Relaxed surfaces of CdHf3B4 (R-3m)

Miller indices refer to the conventional cell with roughly a = 3.2 Å, c = 35.8 Å. A slab's termination, or an adsorbate's site, needn't be the most stable one. Unless it was free, the lattice is the bulk crystal's, which may come from another functional.

A (0001) slab (4 B, 1 Cd and 3 Hf atoms), relaxed in r2SCAN with the first 3 atoms held:
8
Lattice="3.1534 0 0 -1.5767 2.7309 0 0 0 24.3638" pbc="T T F"
Hf 0 0 10.916
B 1.577 0.91 12.656
B 0 1.821 12.664
Hf 0 0 7.497
B 1.577 0.91 9.169
B 0 1.821 9.172
Hf 0 0 14.333
Cd 1.577 0.91 16.879
